Relaxed structures from a DFT study of the C11b WSi2(110) / 4 atomic planes of bcc Ta(110) / C11b WSi2(110) junction

They can include metastable forms and reference structures, such as a clean host or a free molecule. Learned potentials proposed many of the starting structures, and made any amorphous part.

The stack (60 Si, 28 Ta and 30 W atoms), relaxed in r2SCAN under constraints:
118
Lattice="4.5858 0 0 -2.2929 11.6593 0 0 0 43" pbc="T T F"
W 2.293 0 6.5
Si 0 1.283 6.5
Si 2.293 2.603 6.5
W 0 3.886 6.5
Si 2.293 5.17 6.5
Si 0 6.49 6.5
W 2.293 7.773 6.5
Si 0 9.056 6.5
Si 2.293 10.376 6.5
W 0 0 8.77
Si 2.293 1.283 8.77
Si 0 2.603 8.77
W 2.293 3.886 8.77
Si 0 5.17 8.77
Si 2.293 6.49 8.77
W 0 7.773 8.77
Si 2.293 9.056 8.77
Si 0 10.376 8.77
W 2.292 0 11.039
Si -0.001 1.284 11.043
Si 2.292 2.597 11.038
W -0.001 3.884 11.029
Si 2.29 5.172 11.034
Si 0 6.488 11.035
W 2.292 7.776 11.029
Si -0.002 9.063 11.038
Si 2.291 10.376 11.043
W 4.583 0.001 13.322
Si 2.311 1.299 13.327
Si 0.015 2.591 13.305
W 2.307 3.885 13.293
Si -0.007 5.185 13.291
Si 2.296 6.475 13.292
W -0.018 7.775 13.294
Si 2.273 9.069 13.304
Si -0.023 10.361 13.327
W 2.287 -0.001 15.545
W 0.063 3.891 15.484
W 2.226 7.77 15.484
Si 0.029 1.298 15.61
Si 2.377 5.19 15.584
Si -0.083 6.469 15.582
Si 2.249 10.365 15.611
Si 2.444 2.622 15.655
Si -0.157 9.038 15.655
Ta 1.143 5.821 17.835
Ta 1.063 2.412 17.875
Ta 3.352 4.121 17.888
Ta -1.068 7.516 17.884
Ta 1.225 9.225 17.883
Ta 3.401 0.812 17.983
Ta -1.111 10.831 17.977
Ta 1.12 4.158 20.248
Ta 1.161 7.477 20.241
Ta 1.137 0.841 20.32
Ta 3.416 2.486 20.307
Ta 3.437 5.821 20.266
Ta -1.136 9.157 20.301
Ta 1.148 10.809 20.311
Ta 3.435 0.829 22.609
Ta 1.119 2.489 22.625
Ta 3.411 4.159 22.564
Ta 1.13 5.806 22.554
Ta -1.152 7.502 22.568
Ta 1.154 9.15 22.576
Ta -1.134 10.828 22.638
Ta 3.383 5.83 24.889
Ta 1.167 7.474 24.904
Ta 1.142 0.833 25.042
Ta 3.349 2.531 24.986
Ta 1.053 4.236 24.994
Ta -1.076 9.082 24.998
Ta 1.225 10.791 24.993
Si 2.444 4.057 27.217
Si 2.135 9.299 27.224
Si 4.496 0.207 27.291
Si 2.369 1.487 27.295
Si 0.034 5.387 27.26
W 2.291 6.679 27.333
Si -0.038 7.98 27.272
W 0.06 2.789 27.389
W -0.069 10.569 27.394
Si 2.311 5.38 29.548
Si 2.268 7.978 29.55
Si 2.293 0.204 29.585
Si -0.009 1.494 29.583
W 2.305 2.794 29.582
Si 0.015 4.088 29.569
W -0.003 6.678 29.554
Si -0.02 9.269 29.574
W 2.273 10.563 29.584
Si -0.002 0.19 31.842
Si 2.289 1.506 31.841
W -0.003 2.794 31.846
Si 2.29 4.081 31.838
Si -0.002 5.394 31.833
W 2.289 6.678 31.837
Si -0.004 7.961 31.834
Si 2.29 9.274 31.839
W -0.004 10.561 31.847
Si 2.291 0.187 34.107
Si -0.001 1.507 34.107
W 2.291 2.791 34.107
Si -0.001 4.074 34.107
Si 2.291 5.394 34.107
W -0.001 6.677 34.107
Si 2.291 7.96 34.107
Si -0.001 9.28 34.107
W 2.291 10.563 34.107
Si -0.001 0.187 36.376
Si 2.291 1.507 36.376
W -0.001 2.791 36.376
Si 2.291 4.074 36.376
Si -0.001 5.394 36.376
W 2.291 6.677 36.376
Si -0.001 7.96 36.376
Si 2.291 9.28 36.376
W -0.001 10.563 36.376

The stack (60 Si, 28 Ta and 30 W atoms), relaxed in r2SCAN under constraints:
118
Lattice="4.5858 0 0 -2.2929 11.6593 0 0 0 43" pbc="T T F"
W 2.293 0 6.5
Si 0 1.283 6.5
Si 2.293 2.603 6.5
W 0 3.886 6.5
Si 2.293 5.17 6.5
Si 0 6.49 6.5
W 2.293 7.773 6.5
Si 0 9.056 6.5
Si 2.293 10.376 6.5
W 0 0 8.77
Si 2.293 1.283 8.77
Si 0 2.603 8.77
W 2.293 3.886 8.77
Si 0 5.17 8.77
Si 2.293 6.49 8.77
W 0 7.773 8.77
Si 2.293 9.056 8.77
Si 0 10.376 8.77
W 2.293 0 11.039
Si 0.001 1.284 11.043
Si 2.293 2.596 11.038
W 0 3.883 11.03
Si 2.291 5.171 11.035
Si 0.001 6.487 11.034
W 2.293 7.775 11.029
Si 0 9.062 11.037
Si 2.292 10.376 11.042
W 0.001 0 13.322
Si 2.314 1.298 13.329
Si 0.018 2.59 13.308
W 2.309 3.884 13.295
Si -0.007 5.184 13.293
Si 2.297 6.474 13.29
W -0.017 7.774 13.292
Si 2.277 9.069 13.302
Si -0.021 10.36 13.326
W 2.295 -0.001 15.545
W 0.064 3.891 15.488
W 2.228 7.769 15.481
Si 0.039 1.292 15.617
Si 2.372 5.192 15.58
Si -0.087 6.472 15.586
Si 2.261 10.358 15.605
Si 2.447 2.623 15.66
Si -0.154 9.038 15.651
Ta 1.148 5.851 17.836
Ta 1.057 2.45 17.882
Ta 3.354 4.154 17.891
Ta -1.066 7.55 17.883
Ta 1.218 9.262 17.877
Ta 3.387 0.854 17.986
Ta -1.126 10.873 17.972
Ta 1.16 7.514 20.239
Ta 1.132 0.877 20.323
Ta 3.414 2.521 20.31
Ta 1.119 4.195 20.25
Ta -1.15 5.857 20.266
Ta -1.139 9.192 20.299
Ta 1.143 10.845 20.309
Ta 3.437 0.867 22.609
Ta 1.12 2.526 22.626
Ta 3.411 4.197 22.564
Ta 1.13 5.844 22.554
Ta -1.152 7.539 22.567
Ta 1.154 9.187 22.574
Ta -1.133 10.865 22.638
Ta 3.384 5.866 24.89
Ta 1.167 7.509 24.904
Ta 1.147 0.87 25.042
Ta 3.352 2.569 24.986
Ta 1.055 4.271 24.993
Ta -1.074 9.118 24.998
Ta 1.228 10.827 24.992
Si 2.445 4.099 27.216
Si 2.137 9.34 27.224
Si 4.496 0.249 27.289
Si 2.369 1.529 27.296
Si 0.037 5.429 27.259
W 2.293 6.72 27.332
Si -0.034 8.022 27.273
W 0.061 2.83 27.388
W -0.067 10.61 27.395
Si 2.312 5.423 29.547
Si 2.27 8.02 29.55
Si 2.294 0.247 29.585
Si -0.008 1.537 29.583
W 2.307 2.837 29.582
Si 0.017 4.131 29.569
W -0.001 6.72 29.554
Si -0.018 9.312 29.574
W 2.274 10.607 29.584
Si -0.001 0.235 31.841
Si 2.29 1.551 31.841
W -0.002 2.839 31.846
Si 2.291 4.126 31.838
Si -0.001 5.438 31.833
W 2.291 6.722 31.837
Si -0.003 8.006 31.834
Si 2.291 9.319 31.839
W -0.002 10.606 31.847
Si 2.291 0.233 34.106
Si -0.002 1.553 34.106
W 2.291 2.836 34.106
Si -0.002 4.12 34.106
Si 2.291 5.44 34.106
W -0.002 6.723 34.106
Si 2.291 8.006 34.106
Si -0.002 9.326 34.106
W 2.291 10.609 34.106
Si -0.002 0.233 36.376
Si 2.291 1.553 36.376
W -0.002 2.836 36.376
Si 2.291 4.12 36.376
Si -0.002 5.44 36.376
W 2.291 6.723 36.376
Si -0.002 8.006 36.376
Si 2.291 9.326 36.376
W -0.002 10.609 36.376

The stack (60 Si, 28 Ta and 30 W atoms), relaxed in r2SCAN under constraints:
118
Lattice="4.5858 0 0 -2.2929 11.6593 0 0 0 43" pbc="T T F"
W 2.293 0 6.5
Si 0 1.283 6.5
Si 2.293 2.603 6.5
W 0 3.886 6.5
Si 2.293 5.17 6.5
Si 0 6.49 6.5
W 2.293 7.773 6.5
Si 0 9.056 6.5
Si 2.293 10.376 6.5
W 0 0 8.77
Si 2.293 1.283 8.77
Si 0 2.603 8.77
W 2.293 3.886 8.77
Si 0 5.17 8.77
Si 2.293 6.49 8.77
W 0 7.773 8.77
Si 2.293 9.056 8.77
Si 0 10.376 8.77
W 2.293 0.003 11.03
Si 0 1.29 11.039
Si 2.292 2.602 11.044
W 0 3.886 11.039
Si 2.294 5.17 11.043
Si 0.001 6.483 11.037
W 2.293 7.77 11.028
Si -0.001 9.058 11.035
Si 2.294 10.375 11.035
W 4.57 0.002 13.295
Si 2.275 1.295 13.308
Si -0.021 2.587 13.329
W 2.292 3.885 13.324
Si 0.021 5.185 13.326
Si 2.309 6.477 13.302
W 0.017 7.771 13.292
Si 2.289 9.071 13.29
Si 0.007 10.361 13.293
W -0.005 3.886 15.544
W 2.358 7.777 15.48
W -0.063 11.655 15.488
Si 2.253 2.594 15.618
Si 2.321 5.189 15.605
Si 0.089 9.074 15.586
Si 2.215 10.353 15.581
Si -0.153 1.263 15.664
Si 0.152 6.507 15.654
Ta -1.146 9.69 17.838
Ta 1.243 1.432 17.886
Ta -1.223 6.278 17.876
Ta 1.068 7.99 17.882
Ta 1.234 11.389 17.891
Ta 3.497 3.028 17.988
Ta 1.119 4.668 17.975
Ta -1.157 8.023 20.241
Ta 3.466 1.357 20.313
Ta 1.162 3.007 20.324
Ta 3.443 4.697 20.311
Ta 1.139 6.347 20.303
Ta 1.155 9.684 20.268
Ta -1.119 11.345 20.253
Ta 1.136 1.356 22.626
Ta 3.448 3.018 22.612
Ta 1.174 4.679 22.639
Ta -1.122 6.355 22.577
Ta 1.16 8.004 22.569
Ta -1.146 9.694 22.556
Ta 1.137 11.344 22.567
Ta -1.102 8.033 24.905
Ta 1.105 9.673 24.892
Ta 3.368 1.312 24.988
Ta 1.163 3.011 25.042
Ta 3.535 4.712 24.997
Ta 1.24 6.423 25.003
Ta -1.227 11.269 24.993
Si -0.135 6.194 27.226
Si 0.17 11.437 27.216
Si 2.387 2.347 27.298
Si -0.072 3.627 27.294
Si 2.282 7.512 27.275
W 0.022 8.814 27.336
Si 2.35 10.106 27.261
W 0.08 1.046 27.392
W 2.245 4.923 27.4
W 2.326 1.039 29.584
Si 0.01 2.339 29.587
Si 2.314 3.63 29.59
W 0 4.929 29.588
Si 2.294 6.224 29.578
Si -0.004 7.516 29.554
W 2.31 8.816 29.556
Si 0.038 10.113 29.551
Si 2.328 11.405 29.572
W 0.017 1.037 31.85
Si 2.308 2.325 31.844
Si 0.018 3.642 31.845
Si 0.016 6.217 31.843
Si 2.309 7.53 31.837
W 0.017 8.814 31.841
Si 2.31 10.098 31.836
Si 0.017 11.41 31.841
W 2.31 4.93 31.852
W 2.31 1.04 34.11
Si 0.017 2.323 34.11
Si 2.31 3.643 34.11
W 0.017 4.926 34.11
Si 2.31 6.21 34.11
Si 0.017 7.529 34.11
W 2.31 8.813 34.11
Si 0.017 10.096 34.11
Si 2.31 11.416 34.11
W 0.017 1.04 36.38
Si 2.31 2.323 36.38
Si 0.017 3.643 36.38
W 2.31 4.926 36.38
Si 0.017 6.21 36.38
Si 2.31 7.529 36.38
W 0.017 8.813 36.38
Si 2.31 10.096 36.38
Si 0.017 11.416 36.38

One of the parted halves (30 Si, 28 Ta and 15 W atoms), relaxed in r2SCAN with the first 18 atoms held:
73
Lattice="4.5858 0 0 -2.2929 11.6593 0 0 0 43" pbc="T T F"
W 2.293 0 6.5
Si 0 1.283 6.5
Si 2.293 2.603 6.5
W 0 3.886 6.5
Si 2.293 5.17 6.5
Si 0 6.49 6.5
W 2.293 7.773 6.5
Si 0 9.056 6.5
Si 2.293 10.376 6.5
W 0 0 8.77
Si 2.293 1.283 8.77
Si 0 2.603 8.77
W 2.293 3.886 8.77
Si 0 5.17 8.77
Si 2.293 6.49 8.77
W 0 7.773 8.77
Si 2.293 9.056 8.77
Si 0 10.376 8.77
W 2.293 0 11.039
Si 0.001 1.283 11.044
Si 2.293 2.596 11.037
W 0 3.883 11.029
Si 2.292 5.171 11.035
Si 0.001 6.488 11.035
W 2.293 7.776 11.029
Si 0 9.063 11.038
Si 2.293 10.375 11.044
W 0 -0.001 13.323
Si 2.314 1.298 13.329
Si 0.016 2.59 13.305
W 2.309 3.884 13.292
Si -0.004 5.184 13.291
Si 2.299 6.475 13.291
W -0.015 7.774 13.293
Si 2.276 9.068 13.307
Si -0.021 10.36 13.33
W 2.292 -0.001 15.545
W 0.066 3.891 15.484
W 2.228 7.765 15.485
Si 0.033 1.296 15.612
Si 2.379 5.186 15.582
Si -0.082 6.47 15.58
Si 2.258 10.364 15.616
Si 2.449 2.622 15.658
Si -0.156 9.035 15.66
Ta 1.147 5.821 17.837
Ta 1.062 2.419 17.878
Ta 3.354 4.126 17.89
Ta -1.058 7.516 17.891
Ta 1.237 9.221 17.88
Ta 3.404 0.814 17.985
Ta -1.102 10.824 17.987
Ta 1.145 0.842 20.296
Ta 3.424 2.49 20.297
Ta 1.126 4.166 20.251
Ta -1.144 5.82 20.276
Ta 1.173 7.473 20.252
Ta -1.125 9.15 20.298
Ta 1.155 10.797 20.297
Ta 3.443 0.824 22.619
Ta 1.152 2.493 22.615
Ta 3.445 4.156 22.596
Ta 1.15 5.819 22.598
Ta -1.146 7.482 22.597
Ta 1.147 9.145 22.615
Ta -1.144 10.815 22.62
Ta 1.152 0.822 24.87
Ta 3.45 2.495 24.86
Ta 1.158 4.165 24.864
Ta -1.143 5.819 24.853
Ta 1.142 7.473 24.865
Ta -1.151 9.143 24.86
Ta 1.147 10.816 24.87

One of the parted halves (30 Si and 15 W atoms), relaxed in r2SCAN with the first 18 atoms held:
45
Lattice="4.5858 0 0 -2.2929 11.6593 0 0 0 43" pbc="T T F"
Si 2.291 0.233 34.106
Si -0.002 1.553 34.106
W 2.291 2.836 34.106
Si -0.002 4.12 34.106
Si 2.291 5.44 34.106
W -0.002 6.723 34.106
Si 2.291 8.006 34.106
Si -0.002 9.326 34.106
W 2.291 10.609 34.106
Si -0.002 0.233 36.376
Si 2.291 1.553 36.376
W -0.002 2.836 36.376
Si 2.291 4.12 36.376
Si -0.002 5.44 36.376
W 2.291 6.723 36.376
Si -0.002 8.006 36.376
Si 2.291 9.326 36.376
W -0.002 10.609 36.376
Si -0.011 0.195 27.264
Si 2.297 1.592 27.263
Si 2.282 4.082 27.264
Si 0.006 5.479 27.263
Si -0.008 7.968 27.265
Si 2.297 9.365 27.263
W -0.004 2.836 27.416
W 2.292 6.723 27.417
W -0.004 10.609 27.417
Si 2.289 0.235 29.548
Si -0.003 1.552 29.549
Si -0.003 4.121 29.548
Si 2.291 5.438 29.549
Si 2.29 8.008 29.548
Si -0.002 9.324 29.549
W 2.29 2.836 29.602
W -0.002 6.723 29.603
W 2.29 10.609 29.602
Si -0.002 0.242 31.835
Si 2.291 1.545 31.835
Si 2.291 4.128 31.835
Si -0.002 5.432 31.835
Si -0.002 8.015 31.835
Si 2.291 9.318 31.835
W -0.003 2.837 31.852
W 2.291 6.723 31.852
W -0.002 10.61 31.852
